Relaxed structures from a DFT study of Au on Rh's site at the 1/2⟨110⟩ 60° dislocation in Rh (Fm-3m)

They can include metastable forms and reference structures, such as a clean host or a free molecule. Learned potentials proposed many of the starting structures, and made any amorphous part.

The defect in the dipole's cell (AuRh629), relaxed in PBEsol with the first 426 atoms held:
630
Lattice="40.6923 0 -0.6684 1.2043 26.2167 0.6924 0 0 8.0214" pbc="T T T"
Rh 39.639 9.877 -0.299
Rh 22.783 5.244 -0.15
Rh 38.204 7.618 -0.202
Rh 35.098 9.699 -0.171
Rh 36.579 11.949 -0.233
Rh 33.828 0.95 -0.06
Rh 30.61 3.037 -0.112
Rh 35.337 3.162 -0.056
Rh 27.461 5.187 -0.125
Rh 32.133 5.243 -0.098
Rh 36.815 5.379 -0.078
Rh 24.398 7.395 -0.107
Rh 29.011 7.377 -0.102
Rh 19.806 7.525 -0.113
Rh 33.62 7.463 -0.122
Rh 25.966 9.565 -0.075
Rh 30.534 9.587 -0.102
Rh 21.406 9.667 -0.066
Rh 32.038 11.811 -0.119
Rh 38.6 1.124 0.007
Rh 40.088 3.338 0.003
Rh 2.021 7.829 0.24
Rh 0.868 5.543 0.703
Rh 36.815 22.917 0.705
Rh 38.303 25.131 0.701
Rh 2.701 1.299 0.774
Rh 40.088 20.876 0.786
Rh 41.566 23.092 0.764
Rh 7.524 1.367 0.937
Rh 4.237 3.482 0.891
Rh 40.325 14.306 0.942
Rh 38.699 18.637 0.91
Rh 12.33 1.321 1.006
Rh 9.119 3.534 1.036
Rh 40.47 7.722 1.049
Rh 38.845 12.043 1.031
Rh 37.264 16.377 1.008
Rh 13.991 3.427 1.091
Rh 5.761 5.64 1.101
Rh 37.373 9.78 1.11
Rh 35.793 14.118 1.095
Rh 25.124 5.201 1.198
Rh 29.797 5.202 1.227
Rh 20.435 5.313 1.179
Rh 34.471 5.305 1.249
Rh 15.682 5.508 1.171
Rh 10.679 5.668 1.161
Rh 22.096 7.448 1.227
Rh 26.704 7.371 1.234
Rh 31.317 7.41 1.23
Rh 35.918 7.533 1.186
Rh 17.535 7.624 1.223
Rh 13.092 7.872 1.235
Rh 32.817 9.634 1.207
Rh 34.31 11.87 1.167
Rh 36.211 1.033 1.312
Rh 32.972 3.09 1.255
Rh 37.709 3.246 1.306
Rh 39.172 5.462 1.281
Rh 8.712 7.89 1.279
Rh 23.683 9.601 1.267
Rh 28.251 9.561 1.252
Rh 19.139 9.757 1.275
Rh 14.644 9.988 1.295
Rh 10.167 10.113 1.344
Rh 16.198 12.118 1.341
Rh 4.257 7.856 1.431
Rh 5.706 10.07 1.444
Rh 7.198 12.293 1.428
Rh 11.697 12.292 1.371
Rh 13.247 14.443 1.402
Rh 8.709 14.504 1.432
Rh 14.805 16.59 1.442
Rh 2.382 25.305 1.436
Rh 2.685 12.212 1.54
Rh 4.172 14.444 1.496
Rh 1.112 16.556 1.548
Rh 5.676 16.668 1.478
Rh 10.244 16.691 1.451
Rh 2.59 18.792 1.498
Rh 7.199 18.879 1.478
Rh 11.812 18.861 1.483
Rh 4.077 21.012 1.474
Rh 13.427 21.012 1.526
Rh 8.749 21.069 1.501
Rh 5.6 23.218 1.488
Rh 7.151 25.407 1.544
Rh 1.209 9.975 1.613
Rh 15.054 23.141 1.586
Rh 10.326 23.24 1.551
Rh 11.919 25.398 1.622
Rh 35.906 25.035 1.999
Rh 0.304 1.219 2.051
Rh 1.797 3.434 2.077
Rh 37.731 20.793 2.1
Rh 39.194 23.009 2.075
Rh 40.692 25.222 2.07
Rh 5.11 1.342 2.204
Rh 40.986 18.722 2.196
Rh 9.931 1.367 2.315
Rh 6.673 3.512 2.323
Rh 3.327 5.594 2.303
Rh 41.111 12.137 2.288
Rh 39.531 16.474 2.272
Rh 36.434 18.532 2.334
Rh 14.732 1.227 2.363
Rh 16.392 3.313 2.441
Rh 11.568 3.517 2.406
Rh 39.639 9.877 2.374
Rh 36.579 11.949 2.441
Rh 38.059 14.212 2.351
Rh 22.783 5.244 2.524
Rh 27.461 5.187 2.549
Rh 18.073 5.403 2.511
Rh 13.223 5.612 2.504
Rh 8.193 5.663 2.482
Rh 38.204 7.618 2.472
Rh 35.098 9.699 2.502
Rh 33.828 0.95 2.613
Rh 30.61 3.037 2.562
Rh 35.337 3.162 2.617
Rh 32.133 5.243 2.576
Rh 36.815 5.379 2.596
Rh 24.398 7.395 2.567
Rh 29.011 7.377 2.572
Rh 19.806 7.525 2.561
Rh 33.62 7.463 2.552
Rh 15.296 7.746 2.563
Rh 10.905 7.923 2.589
Rh 25.966 9.565 2.599
Rh 30.534 9.587 2.572
Rh 21.406 9.667 2.608
Rh 16.886 9.868 2.619
Rh 32.038 11.811 2.554
Rh 38.6 1.124 2.681
Rh 40.088 3.338 2.677
Rh 6.492 7.859 2.666
Rh 7.936 10.096 2.723
Rh 12.404 10.082 2.652
Rh 18.446 12.002 2.666
Rh 13.949 12.223 2.691
Rh 9.446 12.31 2.731
Rh 15.511 14.36 2.73
Rh 4.946 12.263 2.812
Rh 6.442 14.485 2.795
Rh 10.978 14.492 2.751
Rh 3.393 16.621 2.843
Rh 7.96 16.694 2.798
Rh 12.528 16.655 2.783
Rh 4.893 18.845 2.82
Rh 14.114 18.809 2.823
Rh 9.506 18.885 2.816
Rh 1.739 20.95 2.801
Rh 6.413 21.054 2.822
Rh 3.238 23.165 2.794
Rh 4.764 25.371 2.82
Rh 2.021 7.829 2.913
Rh 3.464 10.04 2.855
Rh 1.901 14.385 2.884
Rh 11.086 21.055 2.852
Rh 7.963 23.243 2.859
Rh 12.687 23.206 2.908
Rh 9.538 25.418 2.928
Rh 14.3 25.339 2.979
Rh 2.701 1.299 3.447
Rh 0.868 5.543 3.376
Rh 36.815 22.917 3.379
Rh 41.566 23.092 3.438
Rh 38.303 25.131 3.375
Rh 40.088 20.876 3.459
Rh 7.524 1.367 3.611
Rh 4.237 3.482 3.565
Rh 40.325 14.306 3.616
Rh 38.699 18.637 3.584
Rh 12.33 1.321 3.679
Rh 9.119 3.534 3.71
Rh 40.47 7.722 3.722
Rh 38.845 12.043 3.705
Rh 37.264 16.377 3.682
Rh 13.991 3.427 3.765
Rh 15.682 5.508 3.845
Rh 5.761 5.64 3.775
Rh 10.679 5.668 3.835
Rh 37.373 9.78 3.784
Rh 34.31 11.87 3.84
Rh 35.793 14.118 3.769
Rh 32.972 3.09 3.929
Rh 25.124 5.201 3.871
Rh 29.797 5.202 3.901
Rh 20.435 5.313 3.852
Rh 34.471 5.305 3.923
Rh 22.096 7.448 3.901
Rh 26.704 7.371 3.908
Rh 31.317 7.41 3.904
Rh 35.918 7.533 3.86
Rh 17.535 7.624 3.897
Rh 13.092 7.872 3.909
Rh 23.683 9.601 3.941
Rh 28.251 9.561 3.926
Rh 32.817 9.634 3.881
Rh 19.139 9.757 3.949
Rh 36.211 1.033 3.985
Rh 37.709 3.246 3.98
Rh 39.172 5.462 3.955
Rh 8.712 7.89 3.953
Rh 14.644 9.988 3.969
Rh 10.167 10.113 4.018
Rh 16.198 12.118 4.015
Rh 11.697 12.292 4.044
Rh 4.257 7.856 4.105
Rh 5.706 10.07 4.117
Rh 7.198 12.293 4.102
Rh 13.247 14.443 4.076
Rh 8.709 14.504 4.106
Rh 14.805 16.59 4.116
Rh 10.244 16.691 4.125
Rh 4.077 21.012 4.148
Rh 2.382 25.305 4.11
Rh 2.685 12.212 4.213
Rh 4.172 14.444 4.17
Rh 1.112 16.556 4.222
Rh 5.676 16.668 4.152
Rh 2.59 18.792 4.172
Rh 7.199 18.879 4.152
Rh 11.812 18.861 4.156
Rh 13.427 21.012 4.2
Rh 8.749 21.069 4.175
Rh 5.6 23.218 4.161
Rh 10.326 23.24 4.225
Rh 7.151 25.407 4.217
Rh 1.209 9.975 4.286
Rh 15.054 23.141 4.26
Rh 11.919 25.398 4.295
Rh 0.304 1.219 4.725
Rh 39.194 23.009 4.749
Rh 35.906 25.035 4.672
Rh 40.692 25.222 4.744
Rh 1.797 3.434 4.751
Rh 37.731 20.793 4.774
Rh 5.11 1.342 4.877
Rh 39.531 16.474 4.946
Rh 40.986 18.722 4.87
Rh 14.732 1.227 5.036
Rh 9.931 1.367 4.989
Rh 6.672 3.512 4.996
Rh 3.327 5.594 4.977
Rh 39.639 9.877 5.048
Rh 41.111 12.137 4.962
Rh 38.059 14.212 5.025
Rh 36.434 18.532 5.008
Rh 16.392 3.313 5.115
Rh 11.568 3.517 5.079
Rh 38.204 7.618 5.146
Rh 36.579 11.949 5.114
Rh 30.61 3.037 5.236
Rh 22.783 5.244 5.198
Rh 27.461 5.187 5.223
Rh 32.133 5.243 5.25
Rh 18.073 5.403 5.184
Rh 13.223 5.612 5.177
Rh 8.193 5.663 5.156
Rh 24.398 7.395 5.241
Rh 29.011 7.377 5.246
Rh 19.806 7.525 5.234
Rh 33.62 7.463 5.226
Rh 15.296 7.746 5.237
Rh 30.534 9.587 5.246
Rh 35.098 9.699 5.176
Rh 32.038 11.811 5.228
Rh 33.828 0.95 5.287
Rh 35.337 3.162 5.291
Rh 40.088 3.338 5.35
Rh 36.815 5.379 5.27
Rh 6.492 7.859 5.34
Rh 10.905 7.923 5.263
Rh 25.966 9.565 5.272
Rh 21.406 9.667 5.282
Rh 16.886 9.868 5.293
Rh 12.404 10.082 5.325
Rh 18.446 12.002 5.34
Rh 38.6 1.124 5.354
Rh 7.936 10.096 5.397
Rh 13.949 12.223 5.365
Rh 9.446 12.31 5.404
Rh 15.511 14.36 5.403
Rh 10.978 14.492 5.425
Rh 3.464 10.04 5.529
Rh 4.946 12.263 5.486
Rh 6.442 14.485 5.469
Rh 3.393 16.621 5.517
Rh 7.96 16.694 5.472
Rh 12.528 16.655 5.456
Rh 4.893 18.845 5.494
Rh 14.114 18.809 5.497
Rh 9.506 18.885 5.49
Rh 1.739 20.95 5.475
Rh 6.413 21.054 5.496
Rh 11.086 21.055 5.526
Rh 3.238 23.165 5.468
Rh 7.963 23.243 5.533
Rh 4.764 25.371 5.494
Rh 2.021 7.829 5.587
Rh 1.901 14.385 5.557
Rh 12.687 23.206 5.582
Rh 9.538 25.418 5.602
Rh 14.3 25.339 5.653
Rh 0.868 5.543 6.05
Rh 38.303 25.131 6.049
Rh 2.701 1.299 6.121
Rh 40.088 20.876 6.133
Rh 36.815 22.917 6.052
Rh 41.566 23.092 6.112
Rh 4.237 3.482 6.239
Rh 7.524 1.367 6.284
Rh 40.325 14.306 6.29
Rh 38.699 18.637 6.258
Rh 12.33 1.321 6.353
Rh 13.991 3.427 6.438
Rh 9.119 3.534 6.383
Rh 5.761 5.64 6.449
Rh 40.47 7.722 6.396
Rh 38.845 12.043 6.378
Rh 35.793 14.118 6.442
Rh 37.264 16.377 6.356
Rh 25.124 5.201 6.545
Rh 20.435 5.313 6.526
Rh 15.682 5.508 6.518
Rh 10.679 5.668 6.509
Rh 35.918 7.533 6.533
Rh 37.373 9.78 6.457
Rh 34.31 11.87 6.514
Rh 32.972 3.09 6.603
Rh 29.797 5.202 6.575
Rh 34.471 5.305 6.596
Rh 39.172 5.462 6.629
Rh 22.096 7.448 6.574
Rh 26.704 7.371 6.581
Rh 31.317 7.41 6.577
Rh 17.535 7.624 6.571
Rh 8.712 7.89 6.627
Rh 13.092 7.872 6.583
Rh 23.683 9.601 6.614
Rh 28.251 9.561 6.599
Rh 32.817 9.634 6.554
Rh 19.139 9.757 6.622
Rh 14.644 9.988 6.643
Rh 36.211 1.033 6.659
Rh 37.709 3.246 6.654
Rh 10.167 10.113 6.691
Rh 16.198 12.118 6.689
Rh 11.697 12.292 6.718
Rh 4.257 7.856 6.778
Rh 5.706 10.071 6.791
Rh 7.198 12.293 6.775
Rh 4.172 14.444 6.843
Rh 13.247 14.443 6.75
Rh 8.709 14.504 6.78
Rh 14.805 16.59 6.79
Rh 5.676 16.668 6.826
Rh 10.244 16.691 6.799
Rh 2.59 18.792 6.846
Rh 7.199 18.879 6.826
Rh 11.812 18.861 6.83
Rh 4.077 21.012 6.821
Rh 8.749 21.069 6.848
Rh 5.6 23.218 6.835
Rh 2.382 25.305 6.784
Rh 2.685 12.212 6.887
Rh 1.112 16.556 6.895
Rh 13.427 21.012 6.874
Rh 15.054 23.141 6.934
Rh 10.326 23.24 6.898
Rh 7.151 25.407 6.891
Rh 1.209 9.975 6.96
Rh 11.919 25.398 6.969
Rh 35.906 25.035 7.346
Rh 0.304 1.219 7.398
Rh 1.797 3.434 7.424
Rh 37.731 20.793 7.447
Rh 39.194 23.009 7.422
Rh 40.692 25.222 7.417
Rh 40.986 18.722 7.544
Rh 5.11 1.342 7.551
Rh 41.111 12.137 7.635
Rh 39.531 16.474 7.62
Rh 14.732 1.227 7.71
Rh 9.931 1.367 7.662
Rh 6.672 3.512 7.67
Rh 3.327 5.594 7.651
Rh 38.059 14.212 7.698
Rh 36.434 18.532 7.681
Rh 16.392 3.313 7.788
Rh 11.568 3.517 7.753
Rh 8.193 5.663 7.829
Rh 18.073 5.403 7.858
Rh 13.223 5.612 7.851
Rh 15.296 7.746 7.911
Rh 10.905 7.924 7.936
Rh 6.492 7.859 8.014
Rh 16.886 9.868 7.967
Rh 12.404 10.082 7.999
Rh 18.446 12.002 8.014
Rh 13.949 12.223 8.038
Rh 7.936 10.096 8.07
Rh 9.446 12.31 8.078
Rh 15.511 14.36 8.078
Rh 6.442 14.485 8.143
Rh 10.978 14.492 8.1
Rh 7.96 16.694 8.146
Rh 12.528 16.655 8.131
Rh 1.739 20.95 8.149
Rh 3.238 23.165 8.142
Rh 3.464 10.04 8.202
Rh 4.946 12.263 8.16
Rh 1.901 14.385 8.232
Rh 3.393 16.621 8.191
Rh 4.893 18.845 8.168
Rh 14.114 18.809 8.171
Rh 9.506 18.885 8.164
Rh 6.413 21.054 8.171
Rh 11.086 21.055 8.2
Rh 7.963 23.243 8.207
Rh 4.764 25.371 8.168
Rh 12.687 23.206 8.256
Rh 14.3 25.339 8.327
Rh 9.538 25.418 8.276
Rh 19.518 1.015 -0.283
Rh 29.053 0.845 -0.166
Rh 24.286 0.857 -0.243
Rh 25.884 3.015 -0.173
Rh 21.155 3.117 -0.21
Rh 33.528 14.04 -0.164
Rh 27.503 11.745 -0.057
Rh 29.017 13.955 -0.052
Rh 22.963 11.812 -0.027
Rh 24.516 13.957 0.004
Rh 26.052 16.126 0.032
Rh 23.145 18.392 0.136
Rh 27.517 18.354 0.093
Au 25.462 20.588 0.209
Rh 30.462 20.611 0.28
Rh 22.205 22.84 0.281
Rh 27.137 22.747 0.353
Rh 23.868 24.943 0.37
Rh 28.691 24.891 0.445
Rh 31.978 22.774 0.49
Rh 33.511 24.957 0.604
Rh 35.344 20.712 0.675
Rh 17.127 1.121 1.04
Rh 26.669 0.836 1.125
Rh 21.904 0.923 1.071
Rh 23.522 3.05 1.143
Rh 18.779 3.209 1.114
Rh 34.193 18.426 1.135
Rh 31.446 0.886 1.23
Rh 28.247 3.011 1.191
Rh 31.268 13.989 1.237
Rh 32.751 16.212 1.193
Rh 25.234 11.759 1.297
Rh 29.77 11.767 1.254
Rh 20.7 11.896 1.319
Rh 26.769 13.932 1.318
Rh 28.282 16.147 1.326
Rh 22.263 14.032 1.358
Rh 17.766 14.256 1.383
Rh 23.809 16.162 1.397
Rh 19.33 16.393 1.429
Rh 29.73 18.386 1.379
Rh 25.33 18.272 1.467
Rh 20.928 18.521 1.483
Rh 16.406 18.731 1.489
Rh 18.12 20.855 1.54
Rh 22.876 20.641 1.551
Rh 28.058 20.586 1.582
Rh 19.803 22.952 1.607
Rh 29.547 22.747 1.738
Rh 24.602 22.769 1.666
Rh 26.273 24.885 1.739
Rh 21.466 25.038 1.687
Rh 16.683 25.25 1.658
Rh 32.89 20.661 1.754
Rh 31.104 24.916 1.851
Rh 34.415 22.822 1.975
Rh 24.288 0.858 2.431
Rh 19.518 1.016 2.39
Rh 35.004 16.279 2.437
Rh 29.057 0.847 2.509
Rh 25.884 3.014 2.5
Rh 21.154 3.119 2.463
Rh 33.528 14.041 2.51
Rh 27.504 11.745 2.617
Rh 22.963 11.812 2.647
Rh 29.017 13.955 2.622
Rh 30.511 16.179 2.605
Rh 31.96 18.395 2.614
Rh 24.515 13.956 2.678
Rh 20.015 14.142 2.708
Rh 26.053 16.118 2.707
Rh 21.573 16.273 2.753
Rh 17.074 16.499 2.774
Rh 23.138 18.389 2.809
Rh 27.514 18.358 2.768
Rh 18.681 18.634 2.824
Rh 25.507 20.585 2.918
Rh 20.496 20.755 2.881
Rh 15.767 20.942 2.871
Rh 17.421 23.053 2.935
Rh 30.457 20.614 2.953
Rh 27.082 22.712 3.016
Rh 22.196 22.838 2.959
Rh 23.869 24.94 3.045
Rh 19.072 25.146 3.008
Rh 28.683 24.885 3.12
Rh 31.975 22.776 3.163
Rh 35.344 20.712 3.349
Rh 33.509 24.956 3.278
Rh 21.907 0.918 3.744
Rh 17.126 1.121 3.714
Rh 26.67 0.834 3.799
Rh 23.521 3.051 3.816
Rh 18.779 3.209 3.788
Rh 34.192 18.426 3.809
Rh 31.445 0.884 3.904
Rh 28.246 3.011 3.865
Rh 29.77 11.767 3.928
Rh 31.269 13.988 3.911
Rh 32.751 16.212 3.867
Rh 25.234 11.76 3.971
Rh 20.7 11.897 3.993
Rh 26.768 13.938 3.993
Rh 22.263 14.035 4.032
Rh 28.283 16.15 4
Rh 17.767 14.256 4.057
Rh 23.811 16.168 4.07
Rh 19.33 16.392 4.103
Rh 25.326 18.307 4.124
Rh 29.729 18.39 4.053
Rh 20.927 18.518 4.157
Rh 16.408 18.732 4.162
Rh 28.015 20.587 4.245
Rh 22.957 20.65 4.215
Rh 18.128 20.855 4.212
Rh 24.627 22.738 4.321
Rh 19.803 22.953 4.281
Rh 16.683 25.25 4.332
Rh 32.878 20.66 4.424
Rh 29.537 22.739 4.409
Rh 26.277 24.884 4.414
Rh 21.463 25.042 4.359
Rh 31.097 24.912 4.525
Rh 34.414 22.82 4.648
Rh 24.288 0.859 5.104
Rh 19.518 1.016 5.065
Rh 21.154 3.119 5.137
Rh 35.004 16.279 5.111
Rh 29.056 0.846 5.182
Rh 25.884 3.015 5.174
Rh 33.528 14.04 5.184
Rh 27.504 11.745 5.291
Rh 22.963 11.812 5.32
Rh 29.017 13.955 5.295
Rh 30.511 16.178 5.278
Rh 31.961 18.392 5.288
Rh 24.515 13.957 5.352
Rh 20.015 14.142 5.382
Rh 26.052 16.122 5.378
Rh 21.572 16.273 5.427
Rh 17.074 16.5 5.448
Rh 27.513 18.357 5.441
Rh 23.137 18.39 5.484
Rh 18.681 18.634 5.498
Rh 25.502 20.566 5.523
Rh 20.495 20.756 5.548
Rh 15.768 20.942 5.544
Rh 30.459 20.611 5.63
Rh 22.199 22.842 5.626
Rh 17.421 23.053 5.608
Rh 27.073 22.704 5.701
Rh 23.867 24.945 5.714
Rh 19.071 25.146 5.682
Rh 31.978 22.774 5.839
Rh 28.68 24.882 5.792
Rh 35.346 20.711 6.023
Rh 33.51 24.956 5.951
Rh 21.904 0.924 6.418
Rh 17.127 1.12 6.388
Rh 26.668 0.836 6.472
Rh 28.246 3.012 6.539
Rh 23.522 3.05 6.49
Rh 18.778 3.209 6.462
Rh 32.751 16.211 6.541
Rh 34.193 18.426 6.482
Rh 31.446 0.885 6.578
Rh 25.234 11.759 6.645
Rh 29.77 11.767 6.602
Rh 31.269 13.989 6.584
Rh 20.699 11.897 6.667
Rh 26.769 13.933 6.666
Rh 22.263 14.032 6.705
Rh 17.766 14.255 6.731
Rh 28.282 16.148 6.673
Rh 23.809 16.163 6.743
Rh 29.731 18.383 6.724
Rh 19.33 16.393 6.777
Rh 25.327 18.279 6.783
Rh 20.928 18.521 6.832
Rh 16.406 18.731 6.836
Rh 22.868 20.638 6.88
Rh 28.058 20.58 6.908
Rh 18.12 20.855 6.885
Rh 24.595 22.777 6.972
Rh 19.803 22.953 6.954
Rh 21.465 25.039 7.033
Rh 16.683 25.25 7.006
Rh 32.893 20.66 7.1
Rh 29.547 22.742 7.081
Rh 26.269 24.882 7.088
Rh 31.104 24.914 7.197
Rh 34.415 22.822 7.322
Rh 35.004 16.279 7.785
Rh 30.511 16.177 7.953
Rh 31.961 18.394 7.962
Rh 20.016 14.143 8.056
Rh 21.573 16.274 8.101
Rh 17.075 16.5 8.122
Rh 18.68 18.635 8.172
Rh 20.486 20.757 8.226
Rh 15.77 20.942 8.218
Rh 17.423 23.054 8.282
Rh 19.071 25.146 8.356
